Relaxed structures from a DFT study of these cases:
- N in place of one Al atom in the top plane of the Al-terminated Al3Ti(110) surface
- N in place of one Al atom 1.1 Å below the Al-terminated Al3Ti(110) surface
- N in place of one Al atom 4.0 Å below the Al-terminated Al3Ti(110) surface
- N in place of one Al atom 5.4 Å below the Al-terminated Al3Ti(110) surface

They can include metastable forms, forms that only their symmetry keeps from distorting, and reference structures, such as a clean host or a free molecule. Many lattices were held, and may come from another functional. Learned potentials proposed many of the starting structures, and made any amorphous part.

A slab (41 Al, 1 N and 12 Ti atoms), relaxed in rev-vdW-DF2 with the first 18 atoms held:
54
Lattice="9.1961 0 0 -4.0263 7.6053 0 0 0 24.3" pbc="T T F"
Al 4.598 0 5.5
Al 6.992 1.268 5.5
Al 0.191 2.535 5.5
Al 2.585 3.803 5.5
Al 4.979 5.07 5.5
Al -1.823 6.338 5.5
Ti 0 0 6.854
Al 2.394 1.268 6.854
Ti 4.789 2.535 6.854
Al -2.013 3.803 6.854
Ti 0.381 5.07 6.854
Al 2.776 6.338 6.854
Al 4.598 0 8.209
Al 6.992 1.268 8.209
Al 0.191 2.535 8.209
Al 2.585 3.803 8.209
Al 4.979 5.07 8.209
Al -1.823 6.338 8.209
Ti 2.395 1.265 9.624
Al 4.794 2.529 9.572
Ti -2.012 3.802 9.632
Al 0.381 5.072 9.573
Ti 2.775 6.337 9.624
Al 5.169 7.605 9.565
Al 4.605 0.004 10.937
Al 0.188 2.532 10.912
Al 2.58 3.794 10.939
Al 4.977 5.069 10.92
Al -1.822 6.341 10.935
Al 6.998 1.273 10.965
Ti 9.183 0.014 12.274
Al 2.428 1.255 12.307
Ti 4.817 2.538 12.298
Al -2.007 3.799 12.305
Ti 0.371 5.057 12.299
Al 2.772 6.323 12.301
Al 4.605 0.005 13.628
Al 0.229 2.504 13.584
Al 4.958 5.099 13.589
Al -1.843 6.378 13.635
Al 2.582 3.803 13.651
Al 6.957 1.245 13.762
Ti 2.426 1.295 15.036
Ti -1.974 3.806 15.003
Ti 2.759 6.302 14.984
Al -0.07 0.172 15.145
Al 4.742 2.63 15.15
Al 0.385 5.136 15.18
N 7.953 2.021 15.324
Al 4.652 0.057 16.249
Al 0.332 2.585 16.262
Al 2.629 3.919 16.301
Al 4.997 5.205 16.266
Al -1.821 6.437 16.29

A slab (41 Al, 1 N and 12 Ti atoms), relaxed in rev-vdW-DF2 with the first 18 atoms held:
54
Lattice="9.1961 0 0 -4.0263 7.6053 0 0 0 24.3" pbc="T T F"
Al 4.598 0 5.5
Al 6.992 1.268 5.5
Al 0.191 2.535 5.5
Al 2.585 3.803 5.5
Al 4.979 5.07 5.5
Al -1.823 6.338 5.5
Ti 0 0 6.854
Al 2.394 1.268 6.854
Ti 4.789 2.535 6.854
Al -2.013 3.803 6.854
Ti 0.381 5.07 6.854
Al 2.776 6.338 6.854
Al 4.598 0 8.209
Al 6.992 1.268 8.209
Al 0.191 2.535 8.209
Al 2.585 3.803 8.209
Al 4.979 5.07 8.209
Al -1.823 6.338 8.209
Ti 2.395 1.266 9.624
Al 4.787 2.536 9.564
Ti 7.181 3.803 9.634
Al 0.38 5.07 9.567
Ti 2.773 6.339 9.641
Al 5.168 7.602 9.575
Al 4.59 0.003 10.93
Al 6.985 1.275 10.942
Al 0.191 2.53 10.908
Al 2.585 3.791 10.934
Al 4.979 5.064 10.937
Al -1.83 6.336 10.935
Ti 9.173 0.007 12.305
Al 2.401 1.256 12.316
Ti 4.785 2.53 12.274
Al 7.189 3.775 12.314
Ti 0.379 5.069 12.271
Al 2.765 6.321 12.331
Al 4.599 0.008 13.611
Al 0.242 2.542 13.552
Al 2.596 3.788 13.644
Al 4.956 5.032 13.635
Al -1.819 6.359 13.643
Al 7.017 1.236 13.696
Ti 2.741 6.353 15.023
Ti 2.407 1.247 15.065
Ti 7.168 3.707 15.051
Al -3.96 7.505 15.13
Al 0.399 5.016 15.16
Al 4.839 2.404 15.313
N 6.769 1.939 15.496
Al 0.291 2.474 16.208
Al 2.652 3.82 16.284
Al 4.949 5.076 16.301
Al -1.866 6.259 16.347
Al 0.446 7.482 16.272

A slab (41 Al, 1 N and 12 Ti atoms), relaxed in rev-vdW-DF2 with the first 18 atoms held:
54
Lattice="9.1961 0 0 -4.0263 7.6053 0 0 0 24.3" pbc="T T F"
Al 4.598 0 5.5
Al 6.992 1.268 5.5
Al 0.191 2.535 5.5
Al 2.585 3.803 5.5
Al 4.979 5.07 5.5
Al -1.823 6.338 5.5
Ti 0 0 6.854
Al 2.394 1.268 6.854
Ti 4.789 2.535 6.854
Al -2.013 3.803 6.854
Ti 0.381 5.07 6.854
Al 2.776 6.338 6.854
Al 4.598 0 8.209
Al 6.992 1.268 8.209
Al 0.191 2.535 8.209
Al 2.585 3.803 8.209
Al 4.979 5.07 8.209
Al -1.823 6.338 8.209
Al 0.378 5.069 9.539
Ti 2.39 1.265 9.638
Al 4.786 2.533 9.57
Ti -2.009 3.805 9.637
Ti 2.77 6.335 9.632
Al 5.166 7.603 9.582
Al 6.978 1.257 10.933
Al 0.193 2.514 10.935
Al 2.576 3.793 10.927
Al 4.962 5.065 10.933
Al -1.839 6.351 10.935
Al 0.559 7.603 10.927
Ti 0.348 5.053 12.246
Al 2.378 1.258 12.329
Ti 4.746 2.512 12.29
Al 7.082 3.749 12.278
Al 2.76 6.329 12.327
Ti 5.164 7.602 12.317
Al 4.601 0.025 13.62
Al 2.608 3.791 13.62
Al 6.97 1.244 13.656
Al 0.186 2.57 13.724
N -0.876 4.404 13.656
Al 4.948 5.065 13.655
Al -1.797 6.314 13.724
Ti 2.322 1.229 15.048
Ti 2.759 6.329 15.02
Ti 7.13 3.775 15.096
Al 5.105 7.57 15.226
Al 4.692 2.485 15.259
Al 2.367 3.855 16.241
Al 0.494 7.396 16.242
Al 6.907 1.183 16.32
Al 4.861 5.047 16.32
Al 0.128 2.416 16.408
Al -1.955 6.352 16.407

A slab (41 Al, 1 N and 12 Ti atoms), relaxed in rev-vdW-DF2 with the first 18 atoms held:
54
Lattice="9.1961 0 0 -4.0263 7.6053 0 0 0 24.3" pbc="T T F"
Al 4.598 0 5.5
Al 6.992 1.268 5.5
Al 0.191 2.535 5.5
Al 2.585 3.803 5.5
Al 4.979 5.07 5.5
Al -1.823 6.338 5.5
Ti 0 0 6.854
Al 2.394 1.268 6.854
Ti 4.789 2.535 6.854
Al -2.013 3.803 6.854
Ti 0.381 5.07 6.854
Al 2.776 6.338 6.854
Al 4.598 0 8.209
Al 6.992 1.268 8.209
Al 0.191 2.535 8.209
Al 2.585 3.803 8.209
Al 4.979 5.07 8.209
Al -1.823 6.338 8.209
Ti 2.393 1.267 9.634
Al 4.789 2.535 9.567
Ti -2.008 3.806 9.643
Al 0.38 5.069 9.553
Ti 2.77 6.335 9.627
Al 5.168 7.604 9.576
Al 4.595 0.002 10.926
Al 6.992 1.27 10.931
Al 0.191 2.535 10.941
Al 2.584 3.8 10.927
Al 4.981 5.069 10.931
Al -1.822 6.339 10.941
Ti 0.391 5.076 12.249
Ti 0.005 0.003 12.288
Al 2.383 1.262 12.333
Ti 4.784 2.533 12.28
Al -1.999 3.811 12.344
Al 2.769 6.334 12.313
Al 4.598 0.037 13.603
Al 6.985 1.295 13.615
Al 2.615 3.783 13.607
Al 4.997 5.052 13.615
Al 0.182 2.573 13.667
Al -1.796 6.311 13.666
Ti 2.726 6.315 15.044
Ti 2.345 1.242 15.071
Ti 7.12 3.771 15.065
Al 4.73 2.502 15.211
Al 5.139 7.592 15.171
Al 6.894 1.271 16.259
Al 0.086 2.443 16.317
Al 2.259 3.946 16.302
Al 4.922 4.986 16.257
N 1.535 5.689 16.327
Al -1.962 6.305 16.316
Al 0.501 7.267 16.298

A slab (41 Al, 1 N and 12 Ti atoms), relaxed in rev-vdW-DF2 with the first 18 atoms held:
54
Lattice="9.1961 0 0 -4.0263 7.6053 0 0 0 24.3" pbc="T T F"
Al 4.598 0 5.5
Al 6.992 1.268 5.5
Al 0.191 2.535 5.5
Al 2.585 3.803 5.5
Al 4.979 5.07 5.5
Al -1.823 6.338 5.5
Ti 0 0 6.854
Al 2.394 1.268 6.854
Ti 4.789 2.535 6.854
Al -2.013 3.803 6.854
Ti 0.381 5.07 6.854
Al 2.776 6.338 6.854
Al 4.598 0 8.209
Al 6.992 1.268 8.209
Al 0.191 2.535 8.209
Al 2.585 3.803 8.209
Al 4.979 5.07 8.209
Al -1.823 6.338 8.209
Al 0.005 0 9.568
Ti 2.396 1.266 9.637
Al 4.792 2.526 9.571
Ti -2.011 3.804 9.618
Al 0.381 5.077 9.561
Ti 2.776 6.34 9.629
Al 6.994 1.265 10.922
Al 0.192 2.533 10.939
Al 2.585 3.795 10.927
Al 4.982 5.068 10.93
Al -1.823 6.34 10.934
Al 4.596 0.002 10.994
Ti 0.373 5.07 12.248
Ti 0.008 0.001 12.288
Al 2.403 1.262 12.34
Ti 4.795 2.525 12.288
Al 7.184 3.798 12.288
Al 2.777 6.336 12.308
Al 6.996 1.258 13.595
Al 0.19 2.525 13.649
Al 2.594 3.798 13.613
Al 4.988 5.062 13.637
Al -1.823 6.364 13.617
Al 4.608 0.021 13.843
Ti -2.005 3.814 15.022
Al 0.549 5.142 14.983
Ti 2.875 6.356 14.991
Ti 2.357 1.291 15.074
Al 0.01 0.023 15.184
Al 4.772 2.538 15.175
Al 6.996 1.256 16.227
Al 2.631 3.824 16.287
N -0.705 4.574 16.287
Al 4.964 5.142 16.288
Al 0.113 2.75 16.444
Al -1.716 6.249 16.378

A slab (41 Al, 1 N and 12 Ti atoms), relaxed in rev-vdW-DF2 with the first 18 atoms held:
54
Lattice="9.1961 0 0 -4.0263 7.6053 0 0 0 24.3" pbc="T T F"
Al 4.598 0 5.5
Al 6.992 1.268 5.5
Al 0.191 2.535 5.5
Al 2.585 3.803 5.5
Al 4.979 5.07 5.5
Al -1.823 6.338 5.5
Ti 0 0 6.854
Al 2.394 1.268 6.854
Ti 4.789 2.535 6.854
Al -2.013 3.803 6.854
Ti 0.381 5.07 6.854
Al 2.776 6.338 6.854
Al 4.598 0 8.209
Al 6.992 1.268 8.209
Al 0.191 2.535 8.209
Al 2.585 3.803 8.209
Al 4.979 5.07 8.209
Al -1.823 6.338 8.209
Ti 2.393 1.267 9.649
Al 4.784 2.532 9.582
Ti -2.01 3.804 9.628
Al 0.393 5.076 9.575
Ti 2.773 6.336 9.63
Al 5.154 7.597 9.57
Al 6.988 1.266 10.911
Al 0.183 2.535 10.929
Al 4.976 5.067 10.911
Al -1.826 6.331 10.929
Al 2.568 3.844 10.962
Al 0.597 7.568 10.962
Al 2.382 1.262 12.34
Ti 4.762 2.521 12.301
Al 7.139 3.779 12.301
Ti 0.333 5.045 12.257
Ti 5.144 7.591 12.294
Al 6.917 1.163 13.616
Al 0.131 2.533 13.634
Al 4.85 5.066 13.616
Al -1.858 6.29 13.634
Al 2.502 3.778 13.662
N 3.985 6.978 13.737
Al 0.505 7.55 13.662
Ti 7.093 3.755 15.011
Ti 2.32 1.228 15.059
Al 0.329 5.043 15.115
Ti 2.737 6.317 15.146
Al 4.696 2.486 15.19
Al 5.112 7.575 15.343
Al 6.891 1.286 16.335
Al 0.091 2.521 16.294
Al 2.516 3.729 16.318
Al 4.938 4.977 16.336
Al -1.89 6.264 16.294
Al 0.472 7.59 16.318

A slab (41 Al, 1 N and 12 Ti atoms), relaxed in rev-vdW-DF2 with the first 18 atoms held:
54
Lattice="9.1961 0 0 -4.0263 7.6053 0 0 0 24.3" pbc="T T F"
Al 4.598 0 5.5
Al 6.992 1.268 5.5
Al 0.191 2.535 5.5
Al 2.585 3.803 5.5
Al 4.979 5.07 5.5
Al -1.823 6.338 5.5
Ti 0 0 6.854
Al 2.394 1.268 6.854
Ti 4.789 2.535 6.854
Al -2.013 3.803 6.854
Ti 0.381 5.07 6.854
Al 2.776 6.338 6.854
Al 4.598 0 8.209
Al 6.992 1.268 8.209
Al 0.191 2.535 8.209
Al 2.585 3.803 8.209
Al 4.979 5.07 8.209
Al -1.823 6.338 8.209
Al 0.309 5.032 9.518
Al 0.012 0.006 9.572
Al 4.793 2.537 9.565
Ti 2.787 6.344 9.618
Ti 2.403 1.272 9.676
Ti 7.172 3.797 9.655
Al 6.988 1.271 10.925
Al 4.98 5.064 10.925
N 1.521 5.673 10.946
Al 0.173 2.504 10.951
Al 2.586 3.839 11.021
Al -1.858 6.341 10.951
Al 0.602 7.585 11.021
Ti 4.719 2.498 12.273
Al 7.078 3.747 12.345
Ti 0.276 5.014 12.308
Ti 5.123 7.581 12.254
Al 2.339 1.238 12.38
Al 6.906 1.127 13.612
Al 4.815 5.079 13.612
Al 0.084 2.459 13.664
Al 2.467 3.757 13.724
Al -1.945 6.293 13.664
Al 0.468 7.533 13.724
Ti 7.068 3.742 15.037
Ti 2.279 1.207 15.078
Ti 2.651 6.273 15.112
Al 4.676 2.476 15.181
Al 0.286 5.02 15.222
Al 5.03 7.532 15.156
Al 6.873 1.222 16.283
Al 0.072 2.47 16.31
Al 4.873 4.998 16.283
Al -1.944 6.276 16.31
Al 2.474 3.72 16.358
Al 0.44 7.562 16.358

A slab (41 Al, 1 N and 12 Ti atoms), relaxed in rev-vdW-DF2 with the first 18 atoms held:
54
Lattice="9.1961 0 0 -4.0263 7.6053 0 0 0 24.3" pbc="T T F"
Al 4.598 0 5.5
Al 6.992 1.268 5.5
Al 0.191 2.535 5.5
Al 2.585 3.803 5.5
Al 4.979 5.07 5.5
Al -1.823 6.338 5.5
Ti 0 0 6.854
Al 2.394 1.268 6.854
Ti 4.789 2.535 6.854
Al -2.013 3.803 6.854
Ti 0.381 5.07 6.854
Al 2.776 6.338 6.854
Al 4.598 0 8.209
Al 6.992 1.268 8.209
Al 0.191 2.535 8.209
Al 2.585 3.803 8.209
Al 4.979 5.07 8.209
Al -1.823 6.338 8.209
Al -0.002 0.084 9.566
Ti 2.422 1.265 9.636
Al 4.782 2.545 9.563
Ti 7.162 3.827 9.602
Al 0.485 4.99 9.564
Ti 2.79 6.351 9.644
Al 4.696 0.089 10.949
Al 7.111 1.305 10.919
Al 4.982 5.113 10.921
Al 2.615 3.796 10.961
N -0.838 4.663 10.965
Al -1.806 6.466 10.952
Ti 0.124 0.043 12.268
Al 2.477 1.376 12.326
Ti 4.913 2.604 12.254
Al -1.863 3.74 12.344
Ti 0.5 5.178 12.339
Al 2.906 6.41 12.332
Al 7.154 1.306 13.633
Al 0.353 2.588 13.612
Al 5.127 5.13 13.622
Al 4.723 0.102 13.652
Al 2.721 3.876 13.653
Al -1.7 6.449 13.692
Ti -1.852 3.892 15.024
Ti 2.918 6.414 15.045
Ti 2.545 1.352 15.055
Al 0.149 0.077 15.195
Al 4.944 2.618 15.162
Al 0.526 5.158 15.267
Al 4.748 0.097 16.303
Al 7.148 1.357 16.285
Al 0.34 2.612 16.277
Al 2.739 3.878 16.304
Al 5.132 5.146 16.277
Al -1.679 6.428 16.323
